Relaxed structures: Ti3Au on amorphous SiO2

The learned potential PET-MAD made the oxide and the electrode by melting and quenching. DFT then relaxed the atoms toward forces of 0.1 eV/Å.

A periodic stack of oxide and electrode (Au17O68Si34Ti52), relaxed in r2SCAN:
171
Lattice="10.5 0 0 0 10.5 0 0 0 25.4203" pbc="T T T"
O 4.085 2.236 0.002
O 1.711 3.372 0.028
Si 2.217 7.489 0.187
O 6.395 8.055 0.326
O 8.852 9.113 0.374
O 8.322 3.618 0.515
O 1.87 5.924 0.469
Si 4.961 8.832 0.506
Si 2.881 2.748 0.934
O 6.457 1.796 1.157
Si 7.746 8.276 1.204
O 1.678 8.528 1.302
O 2.228 1.516 1.74
Si 7.787 2.583 1.657
O 8.466 6.903 1.759
O 8.936 1.473 1.983
O 3.446 3.822 2.011
O 4.659 9.042 2.087
O 7.216 8.927 2.605
O 10.391 9.724 2.743
Si 1.378 9.01 2.831
O 7.362 3.4 3.021
Si 9.699 0.647 3.167
Si 1.986 1.287 3.33
Si 8.569 6.672 3.35
Si 5.736 9.257 3.26
O 2.308 10.192 3.494
Si 3.463 3.84 3.632
O 5.947 0.301 3.71
O 0.43 1.555 3.712
O 1.66 7.649 3.676
O 9.488 5.423 3.958
O 2.852 2.404 4.134
O 4.996 3.915 4.131
O 2.63 5.135 4.133
O 7.125 6.485 4.091
O 8.603 0.452 4.339
O 9.393 7.747 4.321
Si 6.52 3.502 4.413
O 5.243 8.437 4.527
Si 7.067 0.63 4.83
Si 2.175 6.561 4.771
Si 9.864 6.441 5.235
O 6.745 2.147 5.268
O 7.045 4.462 5.63
Si 7.138 6.075 5.686
O 0.865 6.303 5.738
O 3.352 7.125 5.678
Si 4.668 8.05 6.029
O 6.964 10.219 6.136
O 8.646 6.346 6.368
O 5.883 6.806 6.388
Au 1.876 10.342 7.041
Ti 8.649 10.491 7.267
Ti 0.078 1.733 7.71
Ti 7.772 2.829 7.712
Ti 5.625 10.13 7.69
Ti 5.757 7.29 8.459
Ti 3.312 8.58 8.497
Ti 8.461 6.258 8.884
Ti 3.43 0.84 9.093
Au 9.96 3.832 9.082
Ti 5.78 4.734 9.226
Au 7.617 9.071 9.155
Ti 0.384 9.876 9.232
Ti 1.694 4.955 9.513
Ti 8.857 1.149 9.717
Ti 6.149 1.684 9.691
Au 3.631 3.321 10.104
Ti 5.054 9.478 10.192
Ti 1.137 1.858 10.341
Au 1.399 7.435 10.294
Ti 7.833 3.943 10.466
Ti 3.964 6.635 10.617
Au 9.369 8.175 10.928
Ti 6.748 6.629 11.082
Ti 2.487 9.827 11.227
Ti 9.981 5.666 11.366
Ti 10.177 0.145 11.928
Ti 4.507 1.236 11.946
Ti 5.408 4.1 11.895
Ti 7.246 9.69 11.921
Au 7.494 1.774 12.238
Ti 2.206 4.558 12.275
Ti 9.871 3.006 12.363
Au 4.553 8.774 12.685
Au 1.804 1.562 12.868
Au 7.664 4.994 13.096
Ti 4.355 6.168 13.242
Ti 1.891 7.425 13.165
Ti 9.138 8.342 13.561
Au 10.427 5.498 13.984
Ti 3.643 3.251 14.125
Au 6.624 7.538 14.115
Ti 5.91 2.337 14.245
Ti 9.284 0.728 14.322
Ti 3.678 0.16 14.424
Ti 6.46 10.085 14.53
Au 0.999 9.8 14.608
Ti 0.825 3.088 14.845
Ti 8.61 3.415 15.043
Ti 2.531 5.468 15.164
Ti 5.641 5.09 15.367
Ti 4.108 7.892 15.486
Ti 8.324 6.295 15.661
Ti 0.234 7.592 15.699
Ti 8.403 9.13 16.231
Au 2.279 1.354 16.348
Au 7.22 1.415 16.446
Ti 4.665 2.829 16.598
Ti 4.988 10.181 16.807
Ti 9.93 1.865 16.873
Ti 10.246 4.788 16.856
Ti 2.318 9.318 17.028
Ti 2.114 3.759 17.305
Ti 7.441 4.276 17.291
Ti 6.253 7.589 17.441
Au 1.893 6.616 17.502
Ti 4.389 5.591 17.679
Ti 9.293 7.328 17.966
O 3.502 10.104 18.73
Au 9.531 3.534 18.979
O 5.507 6.612 19.205
Si 4.918 9.173 19.302
O 7.901 0.488 19.464
O 9.768 8.752 19.517
O 3.137 2.204 19.555
O 4.451 4.471 19.593
Si 2.8 0.628 19.823
O 1.258 0.115 19.852
O 5.553 0.004 20.102
O 5.807 2.481 20.192
Si 8.468 9.635 20.179
Si 6.661 1.121 20.348
Si 4.295 3.041 20.359
Si 5.116 5.73 20.476
Si 0.315 9.532 20.585
O 4.191 8.552 20.712
O 7.374 8.693 20.933
O 3.388 0.457 21.328
O 9.549 10.261 21.286
O 6.365 5.214 21.431
O 3.888 5.981 21.547
O 1.031 8.555 21.642
O 7.342 1.214 21.823
O 3.828 3.384 21.876
Si 4.045 9.598 21.97
Si 6.802 8.643 22.475
Si 3.692 4.811 22.681
O 5.526 9.651 22.672
O 6.202 7.234 22.92
Si 6.361 5.639 23.034
O 2.932 9.36 23.149
Si 1.381 8.874 23.204
Si 7.662 1.726 23.309
O 8.561 3.071 23.321
O 2.28 4.928 23.446
O 8.127 8.869 23.352
O 4.997 4.984 23.666
O 0.168 9.763 23.855
O 6.211 1.921 24.001
O 7.657 5.334 23.958
O 8.52 0.728 24.249
O 1.427 7.613 24.191
Si 9.098 9.733 24.301
Si 8.735 4.213 24.465
O 10.255 4.814 24.5
Si 1.365 4.803 24.797
Si 5.47 1.421 25.344
O 5.125 10.331 25.325
O 3.793 7.858 25.377

A periodic stack of oxide and electrode (Au17O68Si34Ti52), relaxed in r2SCAN:
171
Lattice="10.5 0 0 0 10.5 0 0 0 26.5107" pbc="T T T"
O 1.039 5.993 0.301
O 2.463 3.81 0.663
O 5.278 8.921 0.781
Si 6.705 8.203 0.864
O 7.883 9.285 1.129
Si 4.195 10.013 1.233
O 10.018 7.872 1.437
Si 0.429 6.56 1.703
O 3.006 9.165 1.937
O 10.024 0.012 2.128
O 1.607 1.645 2.138
Si 2.422 3.08 2.126
O 6.659 7.134 2.089
Si 9.196 9.124 2.062
O 4.99 0.531 2.202
O 10.068 5.367 2.41
O 3.919 2.849 2.674
O 1.578 7.067 2.732
Si 0.193 1.274 2.883
O 9.87 2.688 2.856
O 4.147 6.909 2.87
Si 2.899 7.944 2.995
O 1.624 4.009 3.196
Si 4.65 1.582 3.389
Si 0.01 4.113 3.354
Si 5.669 7.16 3.366
O 8.689 8.78 3.561
O 5.967 2.059 4.183
O 3.539 0.82 4.308
O 5.632 8.53 4.293
O 0.327 0.866 4.471
O 2.854 8.662 4.453
O 6.206 6.279 4.641
O 10.11 4.346 4.906
O 9.056 6.589 4.934
Si 8.902 8.199 5.034
O 7.593 3.948 5.134
Si 3.318 10.017 5.227
Si 6.73 2.598 5.536
Si 8.75 5.044 5.489
Si 6.006 7.619 5.689
O 10.042 9.155 5.725
Si 0.373 0.061 5.87
O 7.568 8.331 6.011
O 7.735 1.419 6.134
O 1.978 10.273 6.172
O 4.527 9.944 6.261
O 5.627 2.879 6.686
O 8.622 5.304 7.097
O 0.16 0.87 7.298
Si 7.653 0.993 7.791
Au 5.095 6.98 7.805
Ti 4.934 9.575 8.016
Ti 2.489 6.862 8.142
Ti 7.741 8.432 8.119
Ti 1.961 0.109 8.318
Ti 5.482 2.208 8.438
Ti 9.954 5.938 8.437
Ti 7.352 5.679 8.646
Ti 0.154 2.312 8.783
Au 0.46 8.397 8.915
Au 1.503 4.513 9.12
Ti 9.55 0.02 9.344
Ti 8.079 2.253 9.925
Ti 6.856 10.276 9.928
Ti 4.022 0.41 10.035
Ti 3.281 2.757 10.19
Au 6.084 4.14 10.243
Ti 3.795 5.686 10.162
Ti 5.856 7.606 10.299
Ti 3.007 8.463 10.419
Ti 8.691 7.505 10.486
Ti 0.996 6.594 10.684
Ti 9.243 4.799 10.852
Ti 1.519 0.509 11.084
Ti 5.765 1.815 11.531
Au 10.113 2.143 11.622
Ti 1.762 3.92 11.857
Au 0.283 8.81 12.09
Ti 8.649 0.005 12.179
Ti 4.802 9.78 12.231
Ti 6.83 5.845 12.418
Ti 4.462 4.233 12.474
Au 7.634 3.306 12.645
Ti 4.133 7.016 12.691
Au 6.981 8.43 12.692
Ti 3.31 1.85 12.904
Ti 1.516 6.264 13.184
Ti 9.307 6.394 13.165
Ti 2.669 9.265 13.638
Ti 6.302 0.582 13.888
Ti 10.435 3.575 13.921
Ti 0.782 0.774 14.067
Ti 2.669 4.228 14.544
Ti 8.543 1.733 14.622
Ti 0.346 8.374 14.732
Ti 8.368 9.472 14.805
Ti 5.352 3.001 15.014
Ti 8.106 4.54 15.01
Au 5.211 5.641 15.012
Ti 7.5 6.982 15.136
Ti 5.183 8.795 15.101
Ti 2.845 6.981 15.223
Ti 4.008 0.719 15.441
Ti 0.127 5.781 15.578
Au 1.95 2.334 16.139
Ti 2.179 9.634 16.371
Au 10.116 0.259 16.455
Ti 6.684 0.588 16.472
Ti 9.967 2.979 16.779
Au 7.286 3.108 17.112
Ti 3.308 4.724 17.138
Ti 9.567 8.185 17.179
Au 6.921 8.425 17.268
Au 8.49 5.743 17.431
Au 4.281 7.454 17.411
Au 1.488 7.087 17.483
Au 4.612 2.269 17.691
Ti 5.746 5.243 17.818
Ti 4.827 9.953 18.126
O 10.198 3.026 18.985
O 2.054 2.02 19.797
Si 3.688 2.262 19.896
O 5.445 9.845 19.883
O 5.673 5.41 19.981
O 10.476 0.42 20.133
Si 0.508 1.952 20.065
O 10.123 8.173 20.231
Si 9.742 3.994 20.313
O 8.129 4.024 20.419
O 10.297 5.498 20.629
O 3.844 3.674 20.772
Si 7.11 5.207 20.84
O 7.956 6.578 20.919
O 4.064 1.208 21.101
Si 9.561 6.881 21.09
Si 10.383 9.595 21.066
O 10.482 2.917 21.294
Si 4.895 10.344 21.294
Si 4.757 4.813 21.371
O 3.894 9.2 21.908
O 1.236 9.443 21.948
O 9.03 9.691 21.978
O 6.228 4.663 22.119
O 6.067 0.173 22.389
O 3.814 5.629 22.38
O 9.734 7.331 22.668
Si 2.564 9.058 22.811
Si 8.833 8.614 23.203
O 2.457 7.549 23.4
O 7.362 7.967 23.427
O 10.134 1.614 23.676
Si 3.491 6.367 23.798
Si 6.042 0.411 23.987
O 2.713 10.017 24.091
O 4.919 6.987 24.297
O 4.721 1.294 24.402
O 7.512 0.982 24.465
O 9.283 9.545 24.478
Si 9.119 0.687 24.632
Si 6.201 7.937 24.572
O 5.746 9.483 24.704
O 2.789 5.382 24.916
Si 3.288 0.728 24.98
O 2.072 1.797 24.976
Si 0.498 2.186 24.992
O 0.601 3.791 25.311
O 9.93 1.309 25.96
Si 1.744 4.745 26.03
O 6.906 7.458 25.954
O 3.541 0.286 26.503

A periodic stack of oxide and electrode (Au17O68Si34Ti52), relaxed in r2SCAN:
171
Lattice="10.5 0 0 0 10.5 0 0 0 26.9828" pbc="T T T"
O 0.865 1.633 0.121
Si 3.132 5.02 0.126
Si 1.635 9.111 0.358
O 1.552 5.136 0.58
Si 0.429 6.331 0.651
O 1.23 7.69 0.97
O 6.201 8.147 1.148
Si 4.328 2.63 1.318
O 4.032 4.248 1.26
Si 1.521 1.256 1.557
O 1.78 10.158 1.577
O 2.92 1.992 1.745
O 9.748 6.235 1.772
O 5.425 2.086 2.384
O 6.894 10.371 2.458
Si 6.593 8.77 2.591
O 0.476 1.716 2.688
O 8.013 8.03 2.998
Si 9.162 6.891 3.142
Si 6.303 1.101 3.356
O 5.283 8.619 3.591
O 7.455 2.028 4.015
O 8.468 5.7 4.013
O 0.002 7.345 3.989
O 10.381 3.905 4.094
Si 0.432 2.372 4.152
O 3.189 0.05 4.378
O 5.636 0.366 4.646
Si 4.53 9.642 4.679
O 1.903 2.339 4.79
O 9.817 1.584 5.043
Si 9.341 4.769 4.984
O 2.104 5.744 4.995
Si 0.852 6.773 5.25
Si 8.322 2.097 5.372
Si 2.707 1.125 5.54
O 8.402 3.722 5.817
O 10.216 5.744 5.997
O 4.071 8.812 5.999
O 4.134 4.21 6.129
O 1.437 7.943 6.173
Si 2.88 5.183 6.326
O 3.97 1.715 6.359
O 1.658 0.438 6.537
O 7.713 1.472 6.716
O 3.438 6.554 7.104
Si 2.874 8.246 7.081
Si 4.495 2.997 7.294
O 1.783 4.483 7.342
Ti 7.484 3.262 7.979
Ti 8.563 0.409 8.168
Ti 0.911 0.491 8.222
Ti 10.469 4.918 8.164
Au 8.262 6.17 8.778
Ti 10.033 8.438 8.801
Ti 2.356 3.595 9.137
Ti 3.8 6.166 9.078
Au 9.9 2.567 9.25
Ti 2.202 9.074 9.635
Au 3.451 0.983 9.737
Ti 5.16 3.232 9.741
Au 4.803 8.775 9.745
Ti 7.431 8.82 9.666
Au 1.353 6.463 9.836
Au 7.506 1.423 10.342
Au 5.97 6.119 10.411
Ti 7.719 4.174 10.583
Ti 9.693 10.094 10.712
Ti 1.286 1.686 10.975
Ti 0.097 4.541 11.076
Ti 8.99 7.24 11.332
Ti 5.557 0.276 11.469
Ti 3.103 4.796 11.475
Ti 3.65 7.448 11.794
Ti 0.946 8.05 11.906
Ti 3.835 2.29 12.17
Ti 6.51 8.085 12.18
Ti 9.286 2.273 12.278
Ti 2.912 10.129 12.371
Ti 6.555 2.691 12.858
Ti 0.223 0.032 13.037
Ti 5.561 5.44 12.959
Ti 7.846 10.255 13
Ti 1.365 3.295 13.135
Ti 8.323 5.005 13.059
Ti 0.443 5.852 13.642
Ti 3.068 6.1 14.136
Ti 9.55 8.168 14.139
Ti 4.726 8.413 14.07
Ti 4.869 0.787 14.23
Ti 1.858 8.871 14.442
Au 4.041 3.59 14.458
Ti 1.918 1.166 14.827
Au 9.689 3.127 14.78
Ti 7.193 6.915 14.831
Ti 9.55 0.297 15.235
Au 7.299 1.687 15.277
Ti 6.706 4.335 15.318
Ti 6.735 9.599 15.51
Ti 1.637 4.093 15.754
Ti 9.319 5.511 15.985
Ti 1.246 6.913 16.174
Ti 4.723 6.535 16.312
Ti 3.823 9.676 16.306
Au 3.292 1.842 16.939
Au 8.841 8.14 16.893
Ti 0.864 9.557 16.936
Au 0.327 1.731 17.172
Ti 5.811 1.067 17.457
Au 5.176 3.964 17.493
Ti 7.183 5.9 17.52
Ti 8.481 0.136 17.649
Ti 7.93 2.925 17.668
Ti 6.02 8.508 17.709
Au 2.68 5.114 17.893
Au 10.233 4.337 18.013
Au 2.977 7.927 18.028
Ti 0.088 6.947 18.468
O 6.958 1.516 19.129
Si 9.908 0.562 19.825
O 0.431 9.81 20.322
O 0.157 1.945 20.361
O 0.604 7.055 20.622
Si 7.051 0.922 20.676
O 6.029 10.12 20.757
O 8.591 0.481 20.896
O 1.161 4.378 20.895
Si 0.433 8.589 21.354
Si 0.537 2.973 21.502
Si 1.212 5.825 21.609
O 6.611 1.866 21.97
O 2.704 6.312 22.005
O 9.477 8.467 21.999
O 4.338 8.399 22.05
Si 5.578 9.422 22.174
O 1.682 8.661 22.387
O 1.642 2.319 22.509
O 9.767 3.435 22.454
Si 3.007 7.754 22.71
O 6.889 8.627 22.711
O 0.304 5.756 22.961
O 5.124 0.128 23.173
Si 8.435 8.64 23.198
Si 5.944 1.522 23.432
Si 10.125 4.448 23.692
O 8.738 10.002 23.992
Si 1.445 2.253 24.117
O 5.068 2.735 24.073
O 8.693 7.42 24.19
O 3.162 7.548 24.301
O 0.461 1.052 24.531
O 0.755 3.671 24.574
O 8.876 4.909 24.619
O 6.942 1.199 24.663
O 2.811 1.897 24.88
Si 7.966 0.13 25.271
Si 4.07 2.776 25.364
Si 8.796 6.364 25.375
O 5.343 8.026 25.619
O 3.448 4.234 25.712
Si 3.769 7.763 25.786
Si 0.079 0.687 26.052
O 8.996 0.92 26.221
O 10.18 6.458 26.207
O 7.399 9.412 26.16
O 7.534 6.703 26.348
O 0.458 9.64 26.356
O 3.015 9.004 26.499
Si 6.637 8.056 26.579
O 4.713 2.204 26.757
O 3.622 6.516 26.795

A periodic stack of oxide and electrode (Au17O68Si34Ti52), relaxed in r2SCAN:
171
Lattice="10.5 0 0 0 10.5 0 0 0 26.2845" pbc="T T T"
Si 1.699 2.219 0.189
O 3.758 8.626 0.241
Si 7.696 3.954 0.404
O 6.355 4.848 0.408
O 0.353 2.82 0.872
Si 4.869 5.288 0.868
O 8.987 4.753 0.97
O 8.256 8.483 1.088
O 2.909 2.1 1.231
O 7.504 2.671 1.384
Si 10.342 4.159 1.611
O 1.015 5.272 1.55
O 4.858 6.706 1.654
Si 3.816 7.943 1.729
O 4.298 4.21 1.923
O 2.352 7.429 2.195
O 5.259 1.795 2.349
Si 3.919 2.701 2.323
Si 9.169 8.558 2.422
O 10.2 7.323 2.52
O 10.027 9.928 2.458
Si 1.099 6.518 2.589
Si 6.761 2.236 2.747
O 4.313 9.015 2.82
O 10.063 3.892 3.201
O 1.043 1.331 3.444
O 7.591 1.067 3.513
O 8.199 8.653 3.718
O 3.23 2.718 3.79
O 6.662 3.452 3.846
Si 0.236 10.476 3.786
O 1.183 5.797 4.07
O 7.676 6.108 4.068
Si 4.647 9.126 4.4
O 1.186 9.36 4.437
Si 0.31 4.498 4.504
Si 1.992 2.036 4.566
Si 7.368 7.635 4.633
O 5.049 0.153 4.725
O 5.846 8.083 4.747
O 9.671 0.311 4.973
Si 8.204 0.899 5.018
O 1.118 3.282 5.233
Si 6.864 3.26 5.444
O 3.425 8.795 5.388
O 2.39 0.869 5.615
O 8.323 2.453 5.621
O 9.661 4.926 5.61
Si 8.21 5.681 5.57
Si 2.094 9.681 5.794
O 7.194 0.146 6.027
O 5.704 2.337 6.044
Si 5.634 0.696 6.149
O 8.042 7.22 6.118
O 7.122 4.654 6.209
Ti 9.704 3.091 7.347
O 4.793 0.249 7.412
Au 1.264 9.093 7.922
Au 1.956 6.218 8.196
Ti 3.4 0.784 8.604
Ti 0.323 0.946 8.562
Au 1.739 3.167 8.585
Au 8.146 1.537 8.813
Au 10.034 4.925 9.161
Au 9.112 9.138 9.215
Au 4.556 3.398 9.276
Ti 3.38 8.412 9.298
Ti 8.066 6.715 9.593
Ti 7.427 3.841 9.902
Au 4.692 6.234 10.054
Ti 0.486 7.384 10.074
Ti 5.985 1.39 10.48
Ti 2.301 5.03 10.6
Ti 10.431 2.673 10.847
Ti 1.111 10.228 10.772
Ti 2.814 2.1 11.017
Ti 6.242 8.855 10.963
Ti 8.71 0.347 11.055
Ti 3.832 10.263 11.118
Ti 9.169 5.167 11.694
Ti 6.592 6.026 11.696
Ti 2.704 7.835 11.726
Ti 5.262 3.662 11.884
Ti 8.648 8.02 11.967
Ti 7.815 2.726 12.484
Ti 1.02 6.199 12.822
Ti 1.875 3.421 12.978
Ti 3.791 5.543 13.024
Ti 10.069 1.095 13.125
Ti 4.862 1.363 13.176
Ti 2.19 0.472 13.326
Ti 0.464 8.924 13.341
Ti 7.293 10.479 13.326
Au 4.563 9.179 13.404
Ti 6.494 7.55 13.97
Ti 6.539 4.715 14.242
Ti 8.884 6.224 14.164
Ti 9.835 3.641 14.401
Ti 2.571 7.779 14.627
Ti 8.712 8.778 14.801
Ti 3.954 3.133 14.992
Ti 6.698 2.24 15.101
Ti 1.769 5.029 15.138
Ti 1.404 2.154 15.469
Ti 3.872 0.265 15.599
Au 4.458 5.816 15.637
Ti 9.119 1.037 15.665
Ti 0.203 7.167 16.038
Ti 1.362 9.716 16.183
Ti 6.707 10.242 16.237
Au 4.841 8.341 16.325
Au 8.225 4.301 16.469
Ti 7.38 6.901 16.473
Ti 0.202 3.921 17.246
Ti 5.715 4.281 17.296
Ti 2.512 6.898 17.3
Au 8.993 9.205 17.365
Au 2.906 4.085 17.488
Au 5.159 1.694 17.611
Au 10.377 1.093 17.917
Ti 2.485 1.226 17.86
Ti 7.837 2.083 17.932
Au 9.581 6.311 18.122
Ti 3.555 9.538 18.166
Ti 0.74 8.611 18.706
O 6.29 4.976 18.934
Si 3.945 3.035 19.418
O 2.589 2.244 20.123
O 7.711 3.074 20.147
Si 6.429 4.202 20.322
O 0.727 7.882 20.438
O 5.017 3.43 20.64
O 10.426 2.957 20.757
Si 1.328 2.155 21.146
Si 8.885 2.587 21.205
O 0.913 0.583 21.306
O 8.933 6.76 21.335
O 8.835 0.991 21.468
O 6.772 5.242 21.51
Si 10.241 7.679 21.672
Si 10.071 0.181 22.151
O 9.688 9.136 22.152
Si 7.703 6.302 22.289
O 1.783 2.72 22.582
O 8.484 3.251 22.603
O 6.878 7.626 22.759
O 0.431 7.031 23
O 2.524 4.971 23.564
O 8.291 5.601 23.633
O 10.361 0.677 23.681
Si 1.542 3.71 23.818
Si 8.868 4.112 23.902
O 10.481 4.101 24.033
Si 6.481 8.401 24.111
O 5.115 9.345 24.086
O 3.462 7.338 24.166
Si 0.522 7.508 24.542
O 1.133 9.02 24.568
Si 2.851 5.975 24.776
O 7.671 9.234 24.775
Si 0.438 10.417 24.998
Si 4.411 8.248 25.094
O 2.097 3.137 25.217
O 8.108 3.494 25.191
O 5.835 7.408 25.261
O 9.594 7.56 25.301
O 1.427 6.468 25.388
O 1.485 0.757 25.855
O 3.848 5.379 25.894
Si 8.767 8.825 25.877
O 9.709 10.118 25.991

A periodic stack of oxide and electrode (Au17O68Si34Ti52), relaxed in r2SCAN:
171
Lattice="10.5 0 0 0 10.5 0 0 0 26.3967" pbc="T T T"
O 5.703 4.908 0.084
Si 0.745 6.437 0.27
O 1.328 2.231 0.548
Si 0.349 3.539 0.673
O 7.332 10.224 0.684
O 4.936 8.379 0.85
O 0.97 10.147 1.018
O 0.839 5.017 1.056
O 0.455 7.588 1.365
Si 5.728 5.553 1.557
O 7.022 6.604 1.628
O 9.703 3.219 1.801
O 4.31 6.223 1.994
Si 1.179 8.877 2.014
Si 4.206 7.849 2.189
Si 7.656 10.403 2.248
O 2.713 8.453 2.265
O 9.191 0.4 2.401
O 6.34 4.699 2.84
O 6.717 1.088 2.9
Si 7.471 5.914 3.062
O 7.456 9.065 3.114
O 8.973 5.366 3.165
Si 9.645 3.922 3.26
O 0.498 9.325 3.432
O 4.988 8.319 3.511
Si 10.245 0.251 3.613
O 0.882 1.429 3.554
O 0.681 4.054 3.805
O 4.447 1.102 4.304
O 7.202 6.904 4.272
Si 6.447 8.38 4.268
Si 6.061 1.098 4.359
O 8.882 3.008 4.379
Si 1.246 2.714 4.488
O 2.76 2.846 4.92
O 9.405 0.5 5.011
O 6.389 10.114 5.042
O 6.541 2.189 5.464
Si 3.535 1.563 5.558
Si 9.304 2.026 5.607
O 0.409 2.418 5.892
O 5.986 8.098 5.912
O 2.445 0.487 6.131
Si 5.597 9.669 6.565
O 4.359 2.137 6.838
Si 6.011 2.211 7.089
O 8.72 2.201 7.085
Ti 3.054 9.346 7.196
Au 0.388 5.455 7.254
O 6.434 0.572 7.446
Au 3.157 6.474 7.391
Ti 1.225 1.301 7.602
Ti 6.032 7.542 7.849
Ti 9.27 3.575 8.545
Ti 5.414 5.32 8.637
Au 8.291 6.231 8.601
Ti 8.252 0.92 8.731
Ti 0.962 7.5 8.808
Au 0.019 9.911 8.963
Ti 5.575 9.88 9.047
Ti 1.975 4.545 9.176
Au 6.408 3.006 9.329
Ti 3.673 2.44 9.506
Au 2.811 10.425 9.487
Ti 3.655 7.636 9.64
Ti 8.165 8.849 9.628
Ti 0.842 1.938 10.07
Ti 5.981 7.55 10.693
Au 10.386 4.449 10.792
Ti 7.556 5.143 10.909
Ti 9.805 7.215 10.946
Ti 4.508 4.984 11.003
Ti 8.372 2.478 11.085
Ti 6.875 0.103 11.416
Ti 1.726 6.437 11.392
Ti 1.481 9.138 11.407
Ti 9.53 10.466 11.629
Ti 5.309 2.438 11.759
Ti 2.547 3.617 11.839
Ti 4.348 9.664 11.768
Ti 2.597 1.136 12.152
Ti 8.085 8.224 12.607
Ti 0.074 2.362 12.7
Ti 3.775 7.11 12.913
Ti 9.422 5.47 13.099
Au 6.301 6.103 13.064
Ti 7.259 3.579 13.352
Ti 0.421 7.835 13.541
Ti 8.075 0.929 13.714
Ti 5.73 8.871 14.037
Ti 2.835 9.597 14.009
Ti 4.97 1.085 14.059
Ti 4.548 3.983 14.069
Ti 0.21 0.03 14.214
Ti 1.88 5.174 14.191
Ti 2.356 2.367 14.548
Au 10.26 3.584 14.986
Ti 8.582 9.026 15.231
Ti 7.507 5.838 15.381
Ti 4.766 6.518 15.416
Au 10.065 6.528 15.723
Au 2.328 7.31 15.652
Au 6.96 2.878 15.868
Au 6.48 0.207 16.149
Ti 9.283 1.174 16.268
Ti 4.12 9.312 16.43
Au 2.14 0.589 16.471
Ti 4.415 2.193 16.537
Ti 0.503 9.055 16.481
Au 3.311 4.51 16.585
Au 6.436 7.948 16.823
Ti 8.889 4.269 17.145
Ti 1.218 2.864 17.344
Ti 6.038 4.935 17.355
Ti 1.216 5.862 17.704
Au 8.636 9.487 17.856
Ti 8.496 6.686 17.995
O 7.475 5.057 18.84
O 1.602 7.091 19.026
Si 10.403 4.171 19.069
O 1.061 2.868 19.436
Si 8.038 5.014 20.398
O 9.43 4.176 20.473
O 8.415 6.612 20.606
Si 1.828 7.13 20.611
O 2.271 0.87 20.831
Si 1.253 2.151 20.882
O 9.328 9.034 20.92
O 2.463 8.605 20.976
O 10.283 1.418 21.089
O 2.742 5.841 21.05
O 6.892 4.503 21.403
O 0.423 6.963 21.409
Si 9.421 7.521 21.555
Si 9.762 10.461 21.64
Si 2.143 10.006 21.722
O 1.822 3.37 21.863
O 4.366 3.972 22.09
Si 2.869 4.637 22.143
O 8.342 0.304 22.32
O 0.628 9.949 22.372
Si 5.927 3.77 22.496
O 6.407 2.202 22.599
O 3.081 10.225 23.018
O 8.996 7.336 23.112
Si 7.662 1.41 23.264
O 2.634 5.448 23.566
O 8.829 2.474 23.675
O 6.12 4.441 23.939
O 1.977 8.136 24.065
Si 2.431 9.692 24.406
Si 2.766 6.762 24.523
O 7.314 0.641 24.644
Si 8.851 7.199 24.737
O 4.314 7.186 24.797
O 1.335 0.252 24.966
O 6.122 8.959 25.031
O 7.693 6.115 25.102
Si 9.06 2.669 25.264
Si 6.853 4.741 25.338
O 8.622 8.728 25.274
O 10.176 6.618 25.467
O 3.589 9.632 25.516
Si 7.407 9.781 25.535
O 10.246 3.717 25.568
Si 4.739 8.504 25.662
O 7.719 3.432 25.804
O 9.637 1.272 25.962
O 2.21 6.485 26.007
Si 0.694 0.829 26.345
